Relaxed point defects in BiSbSe3 (R3m)

Each is one defect in a periodic cell, named by the atoms that it adds and removes. Nearby atoms may have rearranged, and its site needn't be the most stable one. Unless it was free, the lattice is the bulk crystal's, which may come from another functional.

One Se vacancy (Bi10Sb10Se29, charge +2), relaxed in r2SCAN+rVV10:
49
Lattice="10.2156 -3.5388 0 -4.0862 2.3592 -9.7382 0 14.1551 0" pbc="T T T"
Bi 0.06 2.385 -9.721
Se 6.138 1.14 -8.166
Se 2.04 1.196 -8.203
Se 4.109 4.711 -8.219
Se -2.03 8.265 -8.197
Se 2.056 8.262 -8.216
Se 6.144 8.281 -8.206
Se -0.001 11.784 -8.234
Se 4.066 11.763 -8.219
Se -2.051 15.322 -8.18
Se -0.018 4.708 -8.144
Se 4.06 -0.052 -5.384
Se 6.163 3.616 -5.355
Se -0.019 7.121 -5.353
Se 4.072 7.063 -5.415
Se 2.026 10.582 -5.443
Se 6.091 10.606 -5.38
Se -2.042 10.656 -5.38
Se 0.055 14.158 -5.377
Se 2.092 3.515 -5.336
Sb 2.005 12.907 -3.976
Sb 6.02 -1.281 -3.904
Sb 0.143 2.284 -3.855
Sb 4.152 2.369 -3.854
Sb 6.075 5.955 -3.916
Sb 4.045 9.361 -3.926
Sb 0.001 9.478 -3.913
Sb 8.167 2.5 -3.84
Sb 2.018 5.883 -3.822
Sb 8.162 9.43 -3.835
Se 1.903 1.26 -2.167
Se 8.159 4.524 -2.151
Se 4.258 11.897 -2.175
Se 8.18 -2.376 -1.99
Se 6.097 1.18 -1.963
Se 0.027 4.747 -1.983
Se 4.079 4.697 -2.033
Se 2.062 8.28 -2.029
Se 6.136 8.282 -2.021
Se -0.01 11.794 -2.033
Bi 8.211 -0.012 -0.066
Bi 0.047 7.035 -0.058
Bi 4.119 7.081 -0.069
Bi 6.155 10.622 -0.106
Bi 6.118 3.502 -0.016
Bi 2.041 3.572 -0.011
Bi 8.184 7.111 -0.033
Bi 2.026 10.599 -0.001
Bi 0.007 14.142 -0.045

One Se vacancy (Bi10Sb10Se29, charge -2), loosely relaxed in r2SCAN+rVV10:
49
Lattice="10.2156 -3.5388 0 -4.0862 2.3592 -9.7382 0 14.1551 0" pbc="T T T"
Se 2.015 1.198 -8.289
Se -2.007 8.215 -8.27
Se -0.005 4.689 -8.184
Se 4.096 4.703 -8.214
Se 2.051 8.23 -8.224
Se 6.151 8.246 -8.24
Se -0.001 11.778 -8.245
Se 4.073 11.792 -8.246
Se -2.027 15.306 -8.153
Se 6.118 1.186 -8.113
Se 4.065 0.013 -5.512
Se 2.017 3.543 -5.483
Se -2.01 10.627 -5.353
Se 0.061 14.196 -5.437
Se -2.019 3.523 -5.3
Se 6.207 3.548 -5.334
Se 0.027 7.125 -5.327
Se 4.082 7.07 -5.339
Se 6.16 10.62 -5.347
Se 2.028 10.674 -5.315
Sb 2.094 13.202 -3.962
Sb 3.653 2.121 -3.916
Sb 0.314 2.218 -3.872
Sb 8.087 2.359 -3.852
Sb 6.08 5.787 -3.865
Sb -0.01 9.504 -3.867
Sb 6.252 -1.18 -3.825
Sb 2.006 5.944 -3.826
Sb 8.142 9.388 -3.802
Sb 4.079 9.494 -3.842
Se 6.179 8.288 -2.052
Se 8.202 -2.342 -2.042
Se 6.1 1.151 -1.991
Se 0.066 4.692 -1.982
Se 4.077 4.679 -1.995
Se 8.15 4.703 -1.988
Se 2.066 8.243 -2.018
Se 4.076 11.797 -2.032
Se 0.016 11.864 -1.995
Bi 3.74 0.183 -0.185
Bi 8.096 -0.012 -0.066
Bi 1.997 3.28 -0.08
Bi 6.148 3.536 -0.091
Bi 0.036 7.011 -0.076
Bi 4.095 7.003 -0.071
Bi 8.217 7.133 -0.06
Bi 2.086 10.61 -0.076
Bi 6.165 10.656 -0.062
Bi 0.259 0.14 -0.031

One Bi vacancy (Bi9Sb10Se30, charge -3), relaxed in r2SCAN+rVV10:
49
Lattice="10.2156 -3.5388 0 -4.0862 2.3592 -9.7382 0 14.1551 0" pbc="T T T"
Bi -0.065 2.292 -9.73
Bi 4.176 2.284 -9.717
Bi -2.017 13.096 -9.724
Se 6.125 1.111 -8.268
Se 2.015 8.213 -8.269
Se -2.045 8.268 -8.255
Se 4.163 11.806 -8.275
Se 2.071 1.164 -8.183
Se -0.032 4.691 -8.221
Se 4.081 4.721 -8.234
Se 6.14 8.275 -8.2
Se 0.018 11.774 -8.246
Se -2.053 15.351 -8.243
Se 4.026 0.006 -5.368
Se -2.056 3.51 -5.378
Se 1.997 3.535 -5.375
Se 6.2 3.592 -5.397
Se 0.012 7.04 -5.385
Se 4.071 7.079 -5.383
Se 2.063 10.635 -5.353
Se 6.136 10.601 -5.364
Se -1.996 10.658 -5.354
Se 0.003 14.167 -5.372
Sb -0.019 2.352 -3.883
Sb 8.136 2.392 -3.896
Sb 6.096 5.839 -3.877
Sb 1.96 5.908 -3.897
Sb 4.072 9.439 -3.867
Sb 6.207 -1.227 -3.775
Sb 3.991 2.254 -3.807
Sb 8.183 9.436 -3.845
Sb -0.017 9.558 -3.783
Sb 2.07 12.997 -3.845
Se 8.158 -2.343 -2.063
Se 2.072 1.196 -2.079
Se 6.109 1.17 -2.076
Se -0.015 11.786 -2.065
Se 0 4.734 -2.003
Se 4.114 4.718 -2.036
Se 8.155 4.708 -2.046
Se 2.037 8.251 -2.031
Se 6.145 8.276 -2.004
Se 4.083 11.786 -2.03
Bi 6.104 3.509 -0.111
Bi 0.009 7.103 -0.077
Bi 4.093 7.071 -0.114
Bi 1.944 3.455 -0.017
Bi 8.213 7.194 -0.012
Bi 6.272 10.574 0

One Sb vacancy (Bi10Sb9Se30, charge -3), relaxed in r2SCAN+rVV10:
49
Lattice="10.2156 -3.5388 0 -4.0862 2.3592 -9.7382 0 14.1551 0" pbc="T T T"
Se 0.015 4.706 -8.253
Se 2.03 1.175 -8.231
Se 6.134 1.172 -8.221
Se 4.07 4.69 -8.23
Se -2.035 8.243 -8.193
Se 2.045 8.247 -8.205
Se 6.115 8.222 -8.199
Se 0.028 11.802 -8.202
Se 4.1 11.827 -8.2
Se -2.018 15.349 -8.24
Se 3.982 0.05 -5.369
Se 6.127 3.486 -5.379
Se 2.114 10.668 -5.369
Se -0.074 14.193 -5.395
Se -2.03 3.589 -5.328
Se 2.035 3.569 -5.349
Se 4.111 7.029 -5.349
Se 0.064 7.133 -5.329
Se -2.012 10.586 -5.348
Se 6.143 10.562 -5.34
Sb 4.026 2.245 -3.934
Sb 8.15 2.235 -3.887
Sb -0.145 2.407 -3.918
Sb 6.12 5.84 -3.869
Sb 2.051 5.907 -3.854
Sb 4.194 9.503 -3.899
Sb 8.075 9.486 -3.929
Sb 2.094 13.049 -3.924
Sb 0.037 9.454 -3.83
Se 8.172 -2.36 -1.995
Se 2.056 1.194 -1.992
Se 6.162 1.177 -1.995
Se -0.009 4.716 -2.002
Se 4.101 4.748 -1.977
Se 8.209 4.757 -1.974
Se 2.037 8.243 -1.965
Se 6.128 8.233 -2.006
Se 4.083 11.774 -1.992
Se 0.016 11.779 -1.936
Bi 4.083 -0.015 -0.123
Bi 8.161 -0.008 -0.101
Bi 2.06 3.529 -0.057
Bi 6.161 3.475 -0.144
Bi 0.029 7.102 -0.058
Bi 6.136 10.625 -0.08
Bi 2.099 10.666 -0.115
Bi -0.05 14.172 -0.138
Bi 4.131 7.069 -0.034
Bi 8.21 7.064 -0.03

One interstitial Se atom (Bi10Sb10Se31, charge -2), loosely relaxed in r2SCAN+rVV10:
51
Lattice="10.2156 -3.5388 0 -4.0862 2.3592 -9.7382 0 14.1551 0" pbc="T T T"
Bi 2.277 12.744 -9.728
Bi 5.952 12.78 -9.718
Se 6.204 1.189 -8.36
Se -0.036 4.65 -8.356
Se -2.092 8.175 -8.379
Se 2.006 1.16 -8.336
Se 0.018 11.837 -8.31
Se -2.066 15.286 -8.278
Se 4.078 4.745 -8.249
Se 1.746 8.125 -8.172
Se 6.476 8.067 -8.136
Bi 4.146 9.68 -7.678
Se 4.077 12.572 -7.553
Se 1.718 10.625 -5.609
Se 4.446 0.412 -5.406
Se 2.025 3.52 -5.42
Se -1.984 3.559 -5.399
Se 6.157 3.654 -5.381
Se -0.04 7.051 -5.402
Se 4.078 7.062 -5.443
Se 6.212 10.613 -5.363
Se -2.051 10.658 -5.401
Se -0.094 14.186 -5.44
Sb 2.062 12.922 -4.107
Sb 6.184 -0.997 -3.907
Sb -0.042 2.366 -3.914
Sb 1.955 5.885 -3.949
Sb 6.098 5.944 -3.909
Sb 4.072 9.425 -3.856
Sb 8.206 9.448 -3.903
Sb -0.025 9.5 -3.928
Sb 4.09 2.444 -3.825
Sb 8.137 2.532 -3.809
Se 0.37 11.908 -2.402
Se 5.828 8.366 -2.278
Se 2.028 1.065 -2.14
Se -0.007 4.748 -2.094
Se 8.128 4.75 -2.08
Se 2.015 8.261 -2.106
Se 4.107 11.778 -2.135
Se 8.196 -2.323 -2.017
Se 6.13 1.197 -2.034
Se 4.122 4.832 -2.011
Se 8.226 8.017 -0.463
Bi 4.065 -0.057 -0.189
Bi 2.058 3.463 -0.241
Bi 4.058 7.066 -0.169
Bi 2.109 10.619 -0.178
Bi 8.177 -0.023 -0.083
Bi 6.151 3.6 -0.098
Bi -0.036 7.1 -0.12

One interstitial Bi atom (Bi11Sb10Se30, charge +5), loosely relaxed in r2SCAN+rVV10:
51
Lattice="10.2156 -3.5388 0 -4.0862 2.3592 -9.7382 0 14.1551 0" pbc="T T T"
Bi 2.074 12.99 -9.715
Bi 4.224 2.439 -9.577
Bi -2.043 5.793 -9.606
Bi 2.055 5.837 -9.624
Bi -0.116 9.142 -9.649
Bi 4.021 9.408 -9.631
Bi 6.134 5.957 -9.517
Se -0.042 11.811 -8.159
Se 2.014 1.204 -8.051
Se -0.009 4.661 -8.067
Se 1.992 8.18 -8.07
Se 6.138 8.312 -8.078
Se 3.972 11.81 -8.12
Se -2.047 15.297 -8.136
Se 6.086 1.144 -8.044
Se 4.096 4.69 -7.994
Se -2.103 8.187 -8.007
Sb -1.131 13.506 -6.55
Se 1.034 0.579 -5.866
Se -2.013 3.575 -5.263
Se 4.026 7.037 -5.307
Se -0.035 7.073 -5.267
Se 2.027 10.597 -5.309
Se 5.934 10.595 -5.282
Se 4.261 -0.049 -5.244
Se 6.079 3.53 -5.207
Se 2.038 3.696 -5.204
Se -2.181 10.454 -5.214
Sb 6.158 -1.204 -3.801
Sb 0.022 2.594 -3.766
Sb 2.024 5.966 -3.813
Sb 3.939 9.373 -3.848
Sb 2.206 12.831 -3.812
Sb 4.128 2.263 -3.672
Sb 8.13 2.401 -3.741
Sb 6.045 5.787 -3.709
Sb -0.126 9.356 -3.741
Bi 7.897 9.277 -3.605
Se 3.98 11.852 -2.035
Se 6.097 1.161 -1.923
Se -0.068 4.58 -1.904
Se 8.156 4.699 -1.914
Se -0.034 11.82 -1.907
Se 8.21 -2.407 -1.792
Se 2.033 1.171 -1.835
Se 4.032 4.677 -1.783
Se 1.958 8.218 -1.844
Se 6.058 8.318 -1.83
Bi 1.921 10.538 -0.261
Bi 4.059 0.089 -0.07
Bi 10.064 10.651 -0.053

One interstitial Bi atom (Bi11Sb10Se30, charge +3), relaxed in r2SCAN+rVV10:
51
Lattice="10.2156 -3.5388 0 -4.0862 2.3592 -9.7382 0 14.1551 0" pbc="T T T"
Bi 4.119 2.42 -9.689
Se 6.111 8.281 -8.392
Se 0.024 11.732 -8.357
Se -2.03 15.321 -8.42
Se 2.042 1.234 -8.154
Se 6.129 1.18 -8.169
Se 0.017 4.698 -8.218
Se 4.112 4.774 -8.159
Se -2.054 8.186 -8.183
Se 2.032 8.246 -8.197
Se 4.082 11.827 -8.211
Bi -2.025 12.971 -6.805
Se 4.119 0.019 -5.386
Se 2.007 3.49 -5.416
Se -2.037 3.616 -5.397
Se 6.108 3.568 -5.365
Se 4.076 7.014 -5.429
Se 0.008 7.058 -5.415
Se 2.071 10.553 -5.394
Se -2.052 10.622 -5.17
Se 6.133 10.647 -5.218
Se 0.042 14.124 -5.206
Sb 1.993 5.805 -3.952
Sb 4.008 9.3 -3.95
Sb 6.166 -0.982 -3.87
Sb 4.033 2.331 -3.883
Sb -0.034 2.445 -3.856
Sb 8.17 2.43 -3.879
Sb 0.047 9.343 -3.864
Sb 6.004 5.816 -3.82
Sb 2.152 12.898 -3.837
Sb 8.088 9.462 -3.452
Se 2.032 1.165 -2.057
Se 2.052 8.17 -2.108
Se 4.153 11.82 -2.086
Se 6.152 1.198 -2.049
Se 0.001 4.713 -2.035
Se 4.065 4.691 -2.017
Se 8.202 4.716 -1.995
Se 0.007 11.801 -2.019
Se 8.167 -2.274 -1.942
Se 6.064 8.268 -1.941
Bi 2.101 10.58 -0.502
Bi 10.168 -3.474 -0.092
Bi 4.193 0.052 -0.123
Bi 4.051 6.904 -0.054
Bi 0.026 6.996 -0.07
Bi 8.076 7.144 -0.112
Bi 2.042 3.466 -0.04
Bi 6.175 3.565 -0.024
Bi 6.19 10.725 -0.012

One interstitial Sb atom (Bi10Sb11Se30, charge +5), relaxed in r2SCAN+rVV10:
51
Lattice="10.2156 -3.5388 0 -4.0862 2.3592 -9.7382 0 14.1551 0" pbc="T T T"
Bi 4.111 2.419 -9.683
Bi 2.091 5.934 -9.724
Bi 2.101 13.097 -9.731
Se -2.037 15.221 -8.36
Se 6.174 8.322 -8.328
Se -0.053 11.801 -8.305
Se 6.124 1.169 -8.186
Se 0.002 4.669 -8.235
Se -2.047 8.141 -8.198
Se 2.024 8.262 -8.189
Se 4.077 11.827 -8.201
Se 2.033 1.242 -8.149
Se 4.125 4.778 -8.137
Sb -2.011 12.964 -6.804
Se 4.117 6.995 -5.456
Se 4.131 0.044 -5.391
Se 1.966 3.491 -5.434
Se 6.136 3.62 -5.373
Se -2.036 3.663 -5.382
Se 0.01 7.071 -5.427
Se 2.091 10.509 -5.415
Se 6.255 10.533 -5.211
Se -2.061 10.739 -5.181
Se -0.115 14.074 -5.203
Sb 1.994 5.806 -3.988
Sb 4.009 9.251 -3.97
Sb 6.183 -0.941 -3.864
Sb 3.995 2.33 -3.892
Sb -0.058 2.492 -3.859
Sb 8.175 2.48 -3.875
Sb 0.078 9.347 -3.884
Sb 2.185 12.877 -3.861
Sb 6.024 5.812 -3.813
Sb 8.098 9.471 -3.438
Se 2.049 1.145 -2.112
Se 6.107 1.171 -2.067
Se 0.006 4.712 -2.054
Se 2.052 8.19 -2.15
Se 4.114 11.793 -2.127
Se 4.103 4.722 -2.02
Se 8.198 4.742 -1.985
Se 0.024 11.788 -2.032
Se 8.168 -2.272 -1.898
Se 6.059 8.27 -1.91
Bi 2.079 10.592 -0.501
Bi 10.155 -3.503 -0.072
Bi 4.177 0.03 -0.125
Bi 2.039 3.436 -0.064
Bi 4.05 6.911 -0.068
Bi 8.092 7.13 -0.114
Bi 0.046 7.003 -0.024

One interstitial Sb atom (Bi10Sb11Se30, charge +3), relaxed in r2SCAN+rVV10:
51
Lattice="10.2156 -3.5388 0 -4.0862 2.3592 -9.7382 0 14.1551 0" pbc="T T T"
Bi 4.117 2.415 -9.697
Se 6.145 8.311 -8.372
Se -2.042 15.279 -8.392
Se -0.011 11.758 -8.325
Se 2.038 1.227 -8.154
Se 6.132 1.181 -8.173
Se 0.018 4.696 -8.219
Se 4.115 4.781 -8.168
Se -2.052 8.18 -8.19
Se 2.033 8.247 -8.202
Se 4.075 11.832 -8.212
Sb -2.026 12.966 -6.807
Se 4.119 0.018 -5.382
Se 2.002 3.483 -5.41
Se -2.04 3.624 -5.389
Se 6.105 3.572 -5.364
Se 4.082 7.017 -5.428
Se 0.003 7.056 -5.411
Se 2.08 10.544 -5.391
Se 6.187 10.618 -5.246
Se -2.04 10.679 -5.197
Se -0.018 14.08 -5.225
Sb 4.025 9.297 -3.951
Sb 6.164 -0.993 -3.867
Sb 4.031 2.329 -3.881
Sb -0.044 2.442 -3.86
Sb 8.164 2.432 -3.873
Sb 1.991 5.806 -3.945
Sb 0.049 9.346 -3.869
Sb 6.011 5.827 -3.828
Sb 2.15 12.894 -3.839
Sb 8.106 9.459 -3.472
Se 2.027 1.163 -2.064
Se 2.053 8.177 -2.126
Se 4.146 11.831 -2.095
Se 6.144 1.18 -2.047
Se 0.003 4.711 -2.039
Se 4.072 4.711 -2.02
Se 8.208 4.717 -1.99
Se 0.015 11.796 -2.019
Se 8.166 -2.273 -1.929
Se 6.063 8.253 -1.935
Bi 2.094 10.584 -0.484
Bi 10.172 -3.477 -0.087
Bi 4.178 0.042 -0.108
Bi 4.056 6.926 -0.05
Bi 0.03 7.012 -0.058
Bi 8.081 7.143 -0.114
Bi 2.046 3.467 -0.046
Bi 6.174 3.565 -0.03
Bi 6.18 10.719 -0.011

One interstitial Sb atom (Bi10Sb11Se30, charge +4, atomic moments summing to 0.7 μB), relaxed in r2SCAN+rVV10:
51
Lattice="10.2156 -3.5388 0 -4.0862 2.3592 -9.7382 0 14.1551 0" pbc="T T T"
Bi 4.103 2.417 -9.687
Se 6.155 8.306 -8.351
Se -2.041 15.255 -8.376
Se -0.017 11.769 -8.309
Se 6.123 1.177 -8.183
Se 0.006 4.683 -8.228
Se -2.053 8.162 -8.194
Se 2.035 8.254 -8.199
Se 4.081 11.829 -8.21
Se 2.029 1.233 -8.149
Se 4.118 4.783 -8.149
Sb -2.007 12.963 -6.8
Se 4.121 0.026 -5.386
Se 1.977 3.489 -5.423
Se 6.126 3.601 -5.374
Se -2.041 3.652 -5.387
Se 4.101 7.004 -5.446
Se 0.008 7.068 -5.42
Se 2.09 10.521 -5.404
Se 6.234 10.57 -5.222
Se -2.045 10.711 -5.182
Se -0.074 14.066 -5.209
Sb 1.992 5.805 -3.967
Sb 4.024 9.264 -3.96
Sb 6.173 -0.957 -3.859
Sb 4.003 2.328 -3.887
Sb -0.059 2.48 -3.853
Sb 8.165 2.465 -3.883
Sb 0.07 9.35 -3.875
Sb 6.017 5.816 -3.823
Sb 2.17 12.879 -3.848
Sb 8.105 9.472 -3.452
Se 2.041 1.155 -2.096
Se 6.12 1.177 -2.064
Se 0.004 4.707 -2.056
Se 2.056 8.183 -2.137
Se 4.128 11.811 -2.113
Se 4.085 4.712 -2.024
Se 8.201 4.731 -1.987
Se 0.033 11.786 -2.023
Se 8.166 -2.261 -1.912
Se 6.055 8.259 -1.918
Bi 2.084 10.585 -0.487
Bi 10.164 -3.489 -0.081
Bi 4.172 0.036 -0.116
Bi 2.041 3.459 -0.057
Bi 4.055 6.923 -0.062
Bi 8.094 7.131 -0.122
Bi 6.173 3.569 -0.006
Bi 0.034 7.011 -0.034
Bi 6.182 10.724 -0.002

Se in place of one Bi atom (Bi9Sb10Se31, charge +1), loosely relaxed in r2SCAN+rVV10:
50
Lattice="10.2156 -3.5388 0 -4.0862 2.3592 -9.7382 0 14.1551 0" pbc="T T T"
Bi 2.086 5.915 -9.728
Bi 0.014 9.449 -9.735
Se 6.141 0.854 -8.383
Se 4.332 11.944 -8.356
Se -2.313 15.489 -8.377
Se 2.022 1.167 -8.22
Se 0.007 4.724 -8.194
Se 4.102 4.679 -8.186
Se -2.062 8.213 -8.177
Se 2.083 8.299 -8.18
Se 6.136 8.25 -8.215
Se 0.001 11.821 -8.203
Se -2.025 3.577 -5.362
Se 4.091 7.083 -5.356
Se -2.055 10.604 -5.377
Se 2.063 10.634 -5.396
Se 6.143 10.631 -5.368
Se -0.029 14.178 -5.407
Se 4.143 -0.017 -5.343
Se 2.071 3.54 -5.349
Se 6.078 3.471 -5.346
Se -0.007 7.141 -5.331
Sb 6.12 -1.19 -3.858
Sb -0.021 2.361 -3.88
Sb 6.105 5.91 -3.858
Sb -0.02 9.447 -3.873
Sb 4.07 9.423 -3.86
Sb 8.142 9.435 -3.889
Sb 2.013 12.957 -3.9
Sb 4.061 2.356 -3.834
Sb 8.154 2.351 -3.834
Sb 2.046 5.897 -3.831
Se 8.256 -2.414 -1.954
Se 6.144 1.184 -1.966
Se 0.002 4.718 -2.011
Se 4.08 4.713 -1.996
Se 8.184 4.747 -1.996
Se 6.11 8.231 -2.026
Se 2.051 8.272 -1.998
Se 4.094 11.81 -2.021
Se 0.018 11.897 -1.952
Se 1.98 1.143 -1.945
Se 0.014 14.135 -0.184
Bi 4.075 0.039 -0.08
Bi 8.174 -0.044 -0.081
Bi 2.072 3.516 -0.08
Bi 8.228 7.085 -0.085
Bi 2.025 10.615 -0.099
Bi 6.153 10.642 -0.079
Bi 0.019 7.047 -0.022

Se in place of one Sb atom (Bi10Sb9Se31, charge +1), loosely relaxed in r2SCAN+rVV10:
50
Lattice="10.2156 -3.5388 0 -4.0862 2.3592 -9.7382 0 14.1551 0" pbc="T T T"
Se 4.058 11.777 -8.252
Se 2.101 1.161 -8.179
Se 6.102 1.197 -8.232
Se -0.003 4.68 -8.181
Se 4.116 4.705 -8.227
Se 2.057 8.224 -8.218
Se -2.023 8.252 -8.198
Se 6.15 8.326 -8.159
Se 0.017 11.794 -8.223
Se -2.015 15.356 -8.239
Se 4.248 -0.119 -5.401
Se -2.146 3.477 -5.405
Se -0.032 7.046 -5.391
Se 4.089 7.085 -5.372
Se -2.043 10.616 -5.372
Se 2.007 10.586 -5.358
Se 6.144 10.82 -5.406
Se 2.031 3.545 -5.336
Se 6.128 3.566 -5.346
Se 0.03 14.177 -5.332
Se 6.084 -1.22 -4.273
Sb 1.976 5.854 -3.912
Sb 6.092 5.938 -3.912
Sb -0.076 9.376 -3.943
Sb -0.004 2.288 -3.815
Sb 4.123 2.425 -3.761
Sb 8.074 2.373 -3.793
Sb 3.967 9.419 -3.783
Sb 8.218 9.495 -3.781
Sb 2.047 12.879 -3.8
Se 8.181 -2.371 -2.052
Se 6.116 1.177 -2.069
Se -0.004 11.836 -2.092
Se 4.071 11.804 -2.059
Se 2.04 1.18 -2.024
Se 4.086 4.651 -2.045
Se 8.182 4.662 -2.014
Se 0.027 4.776 -1.966
Se 2.107 8.297 -2.037
Se 6.14 8.272 -2.005
Bi 0.004 0.035 -0.094
Bi 8.198 0.006 -0.087
Bi 6.142 3.491 -0.093
Bi 2.092 10.637 -0.058
Bi 6.165 10.621 -0.087
Bi 4.139 -0.018 -0.013
Bi 2.055 3.548 -0.037
Bi 0.024 7.092 -0.016
Bi 4.116 7.081 -0.033
Bi 8.178 7.054 -0.017

Bi in place of one Se atom (Bi11Sb10Se29, charge -1), relaxed in r2SCAN+rVV10:
50
Lattice="10.2156 -3.5388 0 -4.0862 2.3592 -9.7382 0 14.1551 0" pbc="T T T"
Se 6.099 1.23 -8.26
Se 2.085 1.166 -8.198
Se 0.006 4.711 -8.232
Se 4.057 4.708 -8.227
Se -2.041 8.241 -8.223
Se 2.033 8.236 -8.194
Se 6.118 8.205 -8.18
Se 0.007 11.772 -8.18
Se 4.129 11.835 -8.174
Se -2.019 15.306 -8.22
Bi -2.04 3.528 -5.863
Se 4.07 -0.005 -5.369
Se 2.081 3.534 -5.382
Se 6.115 3.582 -5.385
Se 0.012 7.133 -5.378
Se 6.112 10.597 -5.352
Se 0.043 14.123 -5.36
Se 4.102 7.087 -5.337
Se -2.03 10.626 -5.345
Se 2.046 10.618 -5.33
Sb 6.118 -1.16 -3.973
Sb 8.136 2.34 -4.013
Sb -0.034 2.352 -3.99
Sb 4.054 2.346 -3.854
Sb 2.017 5.89 -3.839
Sb 6.129 5.909 -3.842
Sb -0.027 9.427 -3.839
Sb 4.074 9.431 -3.826
Sb 8.159 9.447 -3.821
Sb 2.036 12.961 -3.808
Se 8.19 -2.368 -1.992
Se 2.141 1.143 -1.956
Se 6.149 1.203 -2.026
Se 0.013 4.716 -2.019
Se 4.077 4.732 -2.036
Se 2.03 8.221 -1.999
Se 6.15 8.269 -1.998
Se -0.006 11.818 -1.98
Se 8.178 4.815 -1.932
Se 4.055 11.736 -1.928
Bi 4.11 -0.008 -0.1
Bi 8.141 0.016 -0.111
Bi 2.034 3.545 -0.117
Bi 6.16 3.53 -0.096
Bi 0.001 7.075 -0.07
Bi 2.092 10.6 -0.051
Bi -0.011 14.161 -0.078
Bi 8.21 7.049 -0.011
Bi 4.108 7.074 -0.026
Bi 6.174 10.625 -0.022

Sb in place of one Se atom (Bi10Sb11Se29, charge -1), relaxed in r2SCAN+rVV10:
50
Lattice="10.2156 -3.5388 0 -4.0862 2.3592 -9.7382 0 14.1551 0" pbc="T T T"
Se 2.083 1.164 -8.204
Se 6.097 1.222 -8.245
Se 0.014 4.715 -8.226
Se 4.064 4.707 -8.226
Se -2.042 8.246 -8.223
Se 2.034 8.239 -8.197
Se 6.119 8.212 -8.189
Se 0.008 11.774 -8.185
Se 4.121 11.826 -8.182
Se -2.02 15.306 -8.211
Sb -2.04 3.534 -5.761
Se 4.081 0.005 -5.374
Se 2.071 3.536 -5.388
Se 6.111 3.568 -5.384
Se 0.011 7.119 -5.377
Se 6.126 10.602 -5.364
Se 0.032 14.126 -5.366
Se 4.102 7.087 -5.338
Se -2.034 10.624 -5.35
Se 2.05 10.625 -5.331
Sb 6.137 -1.155 -3.981
Sb 8.135 2.319 -4.008
Sb -0.046 2.364 -3.994
Sb 4.052 2.346 -3.852
Sb 2.015 5.89 -3.843
Sb 6.129 5.906 -3.846
Sb -0.032 9.423 -3.837
Sb 4.076 9.439 -3.832
Sb 8.158 9.445 -3.831
Sb 2.04 12.965 -3.813
Se 8.193 -2.371 -1.995
Se 2.125 1.147 -1.957
Se 6.138 1.202 -2.026
Se 0.015 4.713 -2.019
Se 4.077 4.729 -2.03
Se 2.035 8.225 -2.012
Se 6.145 8.263 -2.005
Se 0.001 11.817 -1.987
Se 8.184 4.806 -1.949
Se 4.057 11.749 -1.94
Bi 0 0.006 -0.064
Bi 4.104 -0.005 -0.094
Bi 8.157 0.01 -0.103
Bi 2.038 3.538 -0.102
Bi 6.154 3.526 -0.091
Bi -0.001 7.075 -0.075
Bi 2.09 10.611 -0.051
Bi 8.203 7.048 -0.024
Bi 4.108 7.076 -0.03
Bi 6.171 10.623 -0.033
